Relaxed structures: Ccce AuSn4(110) on Fm-3m KI(110)

3 cells of AuSn4(110) on 4 of KI(110), with [1-10] along [001]; the film is strained by +4.0% and +1.5% in the plane and −2.9% along its normal. The learned potential PET-MAD placed the film on the substrate, for up to three pairs of terminations. DFT then relaxed up to 6 Å on each side of the interface, with the rest of the substrate held and the rest of the film rigid, and the same atoms of each slab alone.

The interface (15 Au, 32 I, 32 K and 60 Sn atoms), relaxed in r2SCAN+rVV10:
139
Lattice="0 7.0129 0 -19.8354 0 0 0 0 46.08" pbc="T T F"
I -17.352 0 6.757
I -12.393 0 6.757
I -7.434 0 6.757
I -2.475 0 6.757
K -17.355 3.503 6.87
K -12.397 3.503 6.87
K -7.438 3.503 6.87
K -2.479 3.503 6.87
K -19.832 0.001 9.178
K -14.873 0.001 9.178
K -9.914 0.001 9.178
K -4.955 0.001 9.178
I -14.877 3.508 9.221
I -9.918 3.508 9.221
I -4.959 3.508 9.221
I 0 3.508 9.221
I -17.356 0 11.697
I -12.397 0 11.697
I -7.438 0 11.697
I -2.479 0 11.697
K -17.356 3.506 11.697
K -12.397 3.506 11.697
K -7.438 3.506 11.697
K -2.479 3.506 11.697
K -14.877 0 14.176
K -9.918 0 14.176
K -4.959 0 14.176
K 0 0 14.176
I -14.877 3.506 14.176
I -9.918 3.506 14.176
I -4.959 3.506 14.176
I 0 3.506 14.176
I -17.356 0 16.655
I -12.397 0 16.655
I -7.438 0 16.655
I -2.479 0 16.655
K -17.356 3.506 16.655
K -12.397 3.506 16.655
K -7.438 3.506 16.655
K -2.479 3.506 16.655
K -14.877 0 19.135
K -9.918 0 19.135
K -4.959 0 19.135
K 0 0 19.135
I -14.877 3.506 19.135
I -9.918 3.506 19.135
I -4.959 3.506 19.135
I 0 3.506 19.135
K -12.422 3.496 21.52
K -7.427 3.557 21.524
I -7.451 0.047 21.608
K -17.35 3.466 21.634
I -12.389 6.999 21.596
I -2.473 0.014 21.719
K -2.481 3.523 21.701
I -17.345 6.969 21.657
I -9.931 3.563 23.817
K -9.937 0.167 24.021
I -14.79 3.348 23.951
I -5.115 3.519 24.034
K -5.062 0.085 24.095
I -19.775 3.492 24.11
K -14.805 6.9 24.06
K -19.751 0.003 24.175
Sn -16.853 5.088 26.664
Sn -3.525 5.075 26.7
Sn -10.24 4.975 26.774
Sn -13.917 5.019 27.411
Sn -0.642 5.015 27.439
Sn -7.295 5.055 27.35
Sn -14.15 1.896 27.479
Sn -7.499 1.899 27.465
Sn -0.932 1.901 27.499
Au -11.995 0.047 27.667
Au -18.602 0.098 27.723
Au -5.341 0.054 27.704
Sn -10.658 2.403 28.222
Sn -17.259 2.491 28.183
Sn -4.037 2.474 28.183
Sn -16.315 6.241 29.36
Sn -9.663 6.259 29.408
Sn -3.051 6.258 29.393
Sn -19.545 3.48 30.147
Sn -12.94 3.453 30.129
Sn -6.341 3.502 30.081
Au -15.297 1.78 30.202
Au -8.647 1.8 30.194
Au -2.069 1.802 30.212
Sn -13.271 6.607 30.212
Sn -6.646 6.622 30.231
Sn -0.037 6.64 30.281
Sn -16.324 4.117 31.403
Sn -9.692 4.105 31.424
Sn -3.107 4.122 31.418
Sn -17.5 0.873 31.957
Sn -10.888 0.873 31.957
Sn -4.276 0.873 31.957
Sn -14.162 1.409 32.906
Sn -7.55 1.409 32.906
Sn -0.938 1.409 32.906
Au -18.566 3.346 33.063
Au -11.954 3.346 33.063
Au -5.343 3.346 33.063
Sn -14.162 5.286 33.212
Sn -7.55 5.286 33.212
Sn -0.938 5.286 33.212
Sn -17.503 5.823 34.173
Sn -10.891 5.823 34.173
Sn -4.279 5.823 34.173
Sn -16.349 2.558 34.684
Sn -9.737 2.558 34.684
Sn -3.125 2.558 34.684
Sn -13.226 0.006 35.837
Sn -6.614 0.006 35.837
Sn -0.002 0.006 35.837
Au -15.266 4.889 35.84
Au -8.654 4.889 35.84
Au -2.042 4.889 35.84
Sn -19.558 3.083 35.854
Sn -12.946 3.083 35.854
Sn -6.334 3.083 35.854
Sn -16.232 0.422 36.722
Sn -9.62 0.422 36.722
Sn -3.009 0.422 36.722
Sn -17.268 4.067 37.758
Sn -10.657 4.067 37.758
Sn -4.045 4.067 37.758
Au -18.499 6.518 38.28
Au -11.887 6.518 38.28
Au -5.275 6.518 38.28
Sn -13.979 4.639 38.41
Sn -7.367 4.639 38.41
Sn -0.755 4.639 38.41
Sn -13.834 1.501 38.618
Sn -7.222 1.501 38.618
Sn -0.611 1.501 38.618
Sn -16.833 1.518 39.417
Sn -10.221 1.518 39.417
Sn -3.609 1.518 39.417

The strained slab of Ccce AuSn4(110) alone (15 Au and 60 Sn atoms), relaxed in r2SCAN+rVV10:
75
Lattice="0 7.0129 0 -19.8354 0 0 0 0 25.92" pbc="T T F"
Sn -16.766 5.103 6.565
Sn -10.154 5.103 6.565
Sn -3.543 5.101 6.565
Sn -13.824 5.017 7.298
Sn -7.212 5.015 7.298
Sn -0.601 5.017 7.298
Sn -14.082 1.868 7.41
Sn -7.471 1.866 7.409
Sn -0.859 1.868 7.41
Au -18.543 0.073 7.697
Au -11.931 0.072 7.696
Au -5.319 0.071 7.697
Sn -17.218 2.493 8.107
Sn -10.606 2.493 8.107
Sn -3.995 2.492 8.107
Sn -16.254 6.202 9.255
Sn -9.642 6.202 9.255
Sn -3.03 6.202 9.255
Sn -19.552 3.46 10.013
Sn -12.94 3.46 10.013
Sn -6.328 3.459 10.012
Au -15.268 1.74 10.104
Au -8.656 1.74 10.104
Au -2.045 1.74 10.104
Sn -13.26 6.575 10.183
Sn -6.649 6.574 10.183
Sn -0.037 6.575 10.183
Sn -16.339 4.053 11.296
Sn -9.727 4.052 11.296
Sn -3.115 4.053 11.296
Sn -17.499 0.792 11.865
Sn -10.887 0.792 11.865
Sn -4.276 0.792 11.865
Sn -14.161 1.328 12.814
Sn -7.549 1.328 12.814
Sn -0.937 1.328 12.814
Au -18.565 3.265 12.971
Au -11.954 3.265 12.971
Au -5.342 3.265 12.971
Sn -14.161 5.205 13.12
Sn -7.549 5.205 13.12
Sn -0.937 5.205 13.12
Sn -17.502 5.742 14.081
Sn -10.89 5.742 14.081
Sn -4.278 5.742 14.081
Sn -16.348 2.477 14.592
Sn -9.736 2.477 14.592
Sn -3.124 2.477 14.592
Au -15.265 4.808 15.748
Au -8.653 4.808 15.748
Au -2.041 4.808 15.748
Sn -13.225 6.938 15.745
Sn -6.613 6.938 15.745
Sn -0.001 6.938 15.745
Sn -19.557 3.002 15.762
Sn -12.945 3.002 15.762
Sn -6.333 3.002 15.762
Sn -16.231 0.341 16.63
Sn -9.619 0.341 16.63
Sn -3.008 0.341 16.63
Sn -17.267 3.986 17.666
Sn -10.656 3.986 17.666
Sn -4.044 3.986 17.666
Au -18.498 6.437 18.188
Au -11.886 6.437 18.188
Au -5.274 6.437 18.188
Sn -13.978 4.558 18.319
Sn -7.366 4.558 18.319
Sn -0.754 4.558 18.319
Sn -13.833 1.42 18.526
Sn -7.221 1.42 18.526
Sn -0.61 1.42 18.526
Sn -16.832 1.437 19.325
Sn -10.22 1.437 19.325
Sn -3.608 1.437 19.325

The interface (15 Au, 32 I, 32 K and 60 Sn atoms), relaxed in r2SCAN+rVV10:
139
Lattice="0 7.0129 0 -19.8354 0 0 0 0 46.08" pbc="T T F"
I -17.352 0 6.645
I -12.393 0 6.645
I -7.434 0 6.645
I -2.475 0 6.645
K -17.355 3.503 6.757
K -12.397 3.503 6.757
K -7.438 3.503 6.757
K -2.479 3.503 6.757
K -19.832 0.001 9.066
K -14.873 0.001 9.066
K -9.914 0.001 9.066
K -4.955 0.001 9.066
I -14.877 3.508 9.108
I -9.918 3.508 9.108
I -4.959 3.508 9.108
I 0 3.508 9.108
I -17.356 0 11.584
I -12.397 0 11.584
I -7.438 0 11.584
I -2.479 0 11.584
K -17.356 3.506 11.584
K -12.397 3.506 11.584
K -7.438 3.506 11.584
K -2.479 3.506 11.584
K -14.877 0 14.064
K -9.918 0 14.064
K -4.959 0 14.064
K 0 0 14.064
I -14.877 3.506 14.064
I -9.918 3.506 14.064
I -4.959 3.506 14.064
I 0 3.506 14.064
I -17.356 0 16.543
I -12.397 0 16.543
I -7.438 0 16.543
I -2.479 0 16.543
K -17.356 3.506 16.543
K -12.397 3.506 16.543
K -7.438 3.506 16.543
K -2.479 3.506 16.543
K -14.877 0 19.023
K -9.918 0 19.023
K -4.959 0 19.023
K 0 0 19.023
I -14.877 3.506 19.023
I -9.918 3.506 19.023
I -4.959 3.506 19.023
I 0 3.506 19.023
K -17.313 3.517 21.415
K -2.502 3.58 21.4
I -17.364 0.01 21.476
I -2.494 0.074 21.456
I -7.421 0 21.59
K -12.376 3.455 21.584
K -7.462 3.506 21.558
I -12.381 6.962 21.574
I -19.823 3.587 23.694
K -0.049 0.069 23.819
I -14.985 3.414 23.921
I -4.856 3.601 23.856
K -14.942 6.927 23.93
K -4.835 0.059 23.978
I -9.897 3.465 24.036
K -9.897 6.953 24.106
Sn -6.632 4.735 26.707
Sn -13.119 4.642 26.755
Sn -12.76 1.536 26.865
Sn -19.804 4.644 26.86
Sn -6.28 1.693 26.965
Sn -19.45 1.603 27.098
Au -1.729 6.778 27.201
Au -14.899 6.779 27.337
Au -8.353 6.881 27.274
Sn -16.442 2.075 27.585
Sn -3.253 2.062 27.566
Sn -9.856 2.191 27.629
Sn -17.202 5.492 28.122
Sn -10.586 5.533 28.127
Sn -4.079 5.62 28.055
Sn -13.999 2.788 29.479
Au -18.175 0.946 29.602
Au -5.002 1.03 29.573
Au -11.632 1.053 29.593
Sn -7.363 2.896 29.626
Sn -0.833 2.903 29.637
Sn -7.009 5.978 29.626
Sn -13.527 5.882 29.654
Sn -0.444 6 29.681
Sn -3.865 3.582 30.427
Sn -17.086 3.497 30.5
Sn -10.462 3.572 30.537
Sn -9.453 0.097 31.126
Sn -15.994 0.069 31.156
Sn -2.87 0.12 31.19
Sn -19.39 0.598 32.183
Sn -12.779 0.598 32.183
Sn -6.167 0.598 32.183
Au -14.985 2.537 32.336
Au -8.373 2.537 32.336
Au -1.761 2.537 32.336
Sn -19.395 4.478 32.496
Sn -12.783 4.478 32.496
Sn -6.171 4.478 32.496
Sn -16.056 5.007 33.44
Sn -9.444 5.007 33.44
Sn -2.832 5.007 33.44
Sn -17.202 1.706 34.007
Sn -10.59 1.706 34.007
Sn -3.978 1.706 34.007
Sn -13.854 2.243 35.089
Sn -7.242 2.243 35.089
Sn -0.63 2.243 35.089
Au -18.276 4.103 35.136
Au -11.664 4.103 35.136
Au -5.052 4.103 35.136
Sn -13.745 6.145 35.228
Sn -7.133 6.145 35.228
Sn -0.521 6.145 35.228
Sn -17.286 6.614 36.098
Sn -10.674 6.614 36.098
Sn -4.062 6.614 36.098
Sn -16.189 3.132 36.884
Sn -9.577 3.132 36.884
Sn -2.965 3.132 36.884
Au -14.987 5.651 37.694
Au -8.375 5.651 37.694
Au -1.764 5.651 37.694
Sn -19.402 3.874 37.812
Sn -12.79 3.874 37.812
Sn -6.179 3.874 37.812
Sn -19.731 0.746 37.973
Sn -13.119 0.746 37.973
Sn -6.508 0.746 37.973
Sn -16.776 0.675 38.851
Sn -10.164 0.675 38.851
Sn -3.552 0.675 38.851
Sn -16.915 4.566 39.489
Sn -10.303 4.566 39.489
Sn -3.691 4.566 39.489

The strained slab of Ccce AuSn4(110) alone (15 Au and 60 Sn atoms), relaxed in r2SCAN+rVV10:
75
Lattice="0 7.0129 0 -19.8354 0 0 0 0 25.92" pbc="T T F"
Sn -19.794 4.657 6.595
Sn -13.182 4.66 6.596
Sn -6.568 4.658 6.596
Sn -19.408 1.531 6.725
Sn -12.796 1.535 6.726
Sn -6.184 1.534 6.729
Au -14.918 6.792 7.147
Au -8.304 6.789 7.147
Au -1.694 6.789 7.148
Sn -16.438 2.093 7.397
Sn -9.825 2.09 7.397
Sn -3.212 2.091 7.398
Sn -17.23 5.519 7.899
Sn -10.618 5.523 7.901
Sn -4.005 5.516 7.903
Sn -13.918 2.841 9.339
Sn -7.308 2.841 9.34
Sn -0.695 2.839 9.338
Au -18.154 0.981 9.385
Au -11.542 0.981 9.385
Au -4.929 0.978 9.385
Sn -13.527 5.905 9.462
Sn -6.915 5.904 9.462
Sn -0.301 5.903 9.462
Sn -16.965 3.495 10.26
Sn -10.353 3.496 10.259
Sn -3.742 3.492 10.261
Sn -15.975 0.071 10.99
Sn -9.363 0.07 10.99
Sn -2.749 0.069 10.99
Sn -19.24 0.531 11.986
Sn -12.628 0.531 11.986
Sn -6.016 0.531 11.986
Au -14.834 2.471 12.139
Au -8.222 2.471 12.139
Au -1.611 2.471 12.139
Sn -19.244 4.411 12.299
Sn -12.633 4.411 12.299
Sn -6.021 4.411 12.299
Sn -15.905 4.94 13.242
Sn -9.293 4.94 13.242
Sn -2.682 4.94 13.242
Sn -17.052 1.64 13.809
Sn -10.44 1.64 13.809
Sn -3.828 1.64 13.809
Sn -13.704 2.177 14.891
Sn -7.092 2.177 14.891
Sn -0.48 2.177 14.891
Au -18.126 4.037 14.939
Au -11.514 4.037 14.939
Au -4.902 4.037 14.939
Sn -13.595 6.078 15.03
Sn -6.983 6.078 15.03
Sn -0.371 6.078 15.03
Sn -17.135 6.548 15.9
Sn -10.524 6.548 15.9
Sn -3.912 6.548 15.9
Sn -16.038 3.065 16.687
Sn -9.426 3.065 16.687
Sn -2.815 3.065 16.687
Au -14.837 5.585 17.496
Au -8.225 5.585 17.496
Au -1.613 5.585 17.496
Sn -19.252 3.807 17.615
Sn -12.64 3.807 17.615
Sn -6.028 3.807 17.615
Sn -19.581 0.679 17.775
Sn -12.969 0.679 17.775
Sn -6.357 0.679 17.775
Sn -16.626 0.609 18.653
Sn -10.014 0.609 18.653
Sn -3.402 0.609 18.653
Sn -16.765 4.499 19.291
Sn -10.153 4.499 19.291
Sn -3.541 4.499 19.291

The interface (15 Au, 32 I, 32 K and 60 Sn atoms), relaxed in r2SCAN+rVV10:
139
Lattice="0 7.0129 0 -19.8354 0 0 0 0 48" pbc="T T F"
I -17.352 0 7.33
I -12.393 0 7.33
I -7.434 0 7.33
I -2.475 0 7.33
K -17.355 3.503 7.443
K -12.397 3.503 7.443
K -7.438 3.503 7.443
K -2.479 3.503 7.443
K -19.832 0.001 9.751
K -14.873 0.001 9.751
K -9.914 0.001 9.751
K -4.955 0.001 9.751
I -14.877 3.508 9.794
I -9.918 3.508 9.794
I -4.959 3.508 9.794
I 0 3.508 9.794
I -17.356 0 12.27
I -12.397 0 12.27
I -7.438 0 12.27
I -2.479 0 12.27
K -17.356 3.506 12.27
K -12.397 3.506 12.27
K -7.438 3.506 12.27
K -2.479 3.506 12.27
K -14.877 0 14.749
K -9.918 0 14.749
K -4.959 0 14.749
K 0 0 14.749
I -14.877 3.506 14.749
I -9.918 3.506 14.749
I -4.959 3.506 14.749
I 0 3.506 14.749
I -17.356 0 17.228
I -12.397 0 17.228
I -7.438 0 17.228
I -2.479 0 17.228
K -17.356 3.506 17.228
K -12.397 3.506 17.228
K -7.438 3.506 17.228
K -2.479 3.506 17.228
K -14.877 0 19.708
K -9.918 0 19.708
K -4.959 0 19.708
K 0 0 19.708
I -14.877 3.506 19.708
I -9.918 3.506 19.708
I -4.959 3.506 19.708
I 0 3.506 19.708
K -17.372 3.407 22.109
I -17.357 6.921 22.071
I -12.383 6.956 22.106
I -2.499 0.025 22.219
K -12.327 3.443 22.171
I -7.451 0.065 22.293
K -2.523 3.53 22.272
K -7.445 3.57 22.341
K -14.888 6.718 24.344
I -14.88 3.332 24.472
K -19.734 6.857 24.474
I -19.744 3.402 24.579
I -10.011 3.516 24.743
K -10.103 6.971 24.66
K -4.91 0.177 24.779
I -4.944 3.671 24.819
Sn -8.083 1.38 27.164
Sn -1.583 1.399 27.176
Sn -14.754 1.516 27.23
Sn -19.268 3.215 28.332
Sn -5.99 3.231 28.274
Sn -5.856 6.489 28.349
Sn -19.11 6.576 28.276
Sn -12.504 6.571 28.251
Sn -12.571 3.256 28.374
Au -10.432 1.41 28.65
Au -3.872 1.443 28.707
Au -17.079 1.479 28.699
Sn -8.996 3.839 29.244
Sn -2.404 3.861 29.249
Sn -15.62 3.911 29.29
Sn -8.176 0.492 30.117
Sn -1.587 0.495 30.125
Sn -14.8 0.491 30.151
Sn -11.69 0.974 31.145
Sn -18.078 4.761 31.097
Sn -11.434 4.771 31.086
Sn -4.85 4.753 31.09
Sn -18.324 0.952 31.152
Sn -5.096 0.959 31.194
Au -13.743 3.022 31.188
Au -7.147 3.004 31.192
Au -0.541 3.008 31.191
Sn -14.802 5.431 32.336
Sn -8.199 5.419 32.323
Sn -1.591 5.428 32.324
Sn -15.983 2.286 32.871
Sn -9.371 2.286 32.871
Sn -2.76 2.286 32.871
Sn -19.257 2.821 33.82
Sn -12.645 2.821 33.82
Sn -6.033 2.821 33.82
Au -17.05 4.759 33.977
Au -10.438 4.759 33.977
Au -3.826 4.759 33.977
Sn -19.257 6.699 34.126
Sn -12.645 6.699 34.126
Sn -6.033 6.699 34.126
Sn -15.986 0.223 35.086
Sn -9.374 0.223 35.086
Sn -2.763 0.223 35.086
Sn -14.859 3.958 35.657
Sn -8.248 3.958 35.657
Sn -1.636 3.958 35.657
Sn -18.11 4.48 36.683
Sn -11.498 4.48 36.683
Sn -4.887 4.48 36.683
Au -13.749 6.35 36.686
Au -7.138 6.35 36.686
Au -0.526 6.35 36.686
Sn -18.343 1.383 36.816
Sn -11.732 1.383 36.816
Sn -5.12 1.383 36.816
Sn -14.771 1.833 37.838
Sn -8.159 1.833 37.838
Sn -1.548 1.833 37.838
Sn -15.629 5.327 38.616
Sn -9.018 5.327 38.616
Sn -2.406 5.327 38.616
Au -17.033 0.716 39.187
Au -10.421 0.716 39.187
Au -3.809 0.716 39.187
Sn -19.238 5.964 39.376
Sn -12.626 5.964 39.376
Sn -6.014 5.964 39.376
Sn -19.039 2.623 39.682
Sn -12.427 2.623 39.682
Sn -5.816 2.623 39.682
Sn -14.726 0.796 40.744
Sn -8.114 0.796 40.744
Sn -1.502 0.796 40.744

The strained slab of Ccce AuSn4(110) alone (15 Au and 60 Sn atoms), relaxed in r2SCAN+rVV10:
75
Lattice="0 7.0129 0 -19.8354 0 0 0 0 26.88" pbc="T T F"
Sn -14.746 1.123 6.612
Sn -8.134 1.126 6.612
Sn -1.522 1.122 6.613
Sn -19.059 6.361 7.723
Sn -12.447 6.362 7.723
Sn -5.837 6.364 7.721
Sn -19.284 3.008 7.855
Sn -12.671 3.009 7.855
Sn -6.059 3.011 7.856
Au -17.055 1.307 8.145
Au -10.443 1.307 8.145
Au -3.831 1.307 8.145
Sn -15.631 3.7 8.742
Sn -9.019 3.701 8.742
Sn -2.408 3.701 8.742
Sn -14.8 0.296 9.563
Sn -8.188 0.297 9.562
Sn -1.576 0.297 9.563
Sn -18.329 0.739 10.598
Sn -11.717 0.738 10.598
Sn -5.106 0.738 10.597
Sn -18.068 4.57 10.563
Sn -11.456 4.57 10.563
Sn -4.844 4.571 10.564
Au -13.756 2.802 10.659
Au -7.144 2.803 10.659
Au -0.533 2.802 10.659
Sn -14.827 5.191 11.781
Sn -8.215 5.192 11.781
Sn -1.603 5.192 11.782
Sn -15.976 1.999 12.333
Sn -9.364 1.999 12.333
Sn -2.752 1.999 12.333
Sn -19.25 2.534 13.282
Sn -12.638 2.534 13.282
Sn -6.026 2.534 13.282
Au -17.042 4.472 13.44
Au -10.43 4.472 13.44
Au -3.818 4.472 13.44
Sn -19.249 6.412 13.589
Sn -12.638 6.412 13.589
Sn -6.026 6.412 13.589
Sn -15.979 6.948 14.549
Sn -9.367 6.948 14.549
Sn -2.755 6.948 14.549
Sn -14.852 3.671 15.12
Sn -8.24 3.671 15.12
Sn -1.628 3.671 15.12
Sn -18.103 4.193 16.145
Sn -11.491 4.193 16.145
Sn -4.879 4.193 16.145
Au -13.742 6.064 16.149
Au -7.13 6.064 16.149
Au -0.518 6.064 16.149
Sn -18.336 1.096 16.279
Sn -11.724 1.096 16.279
Sn -5.112 1.096 16.279
Sn -14.764 1.546 17.301
Sn -8.152 1.546 17.301
Sn -1.54 1.546 17.301
Sn -15.622 5.04 18.079
Sn -9.01 5.04 18.079
Sn -2.398 5.04 18.079
Au -17.026 0.429 18.65
Au -10.414 0.429 18.65
Au -3.802 0.429 18.65
Sn -19.23 5.677 18.839
Sn -12.619 5.677 18.839
Sn -6.007 5.677 18.839
Sn -19.032 2.336 19.144
Sn -12.42 2.336 19.144
Sn -5.808 2.336 19.144
Sn -14.718 0.51 20.206
Sn -8.106 0.51 20.206
Sn -1.494 0.51 20.206
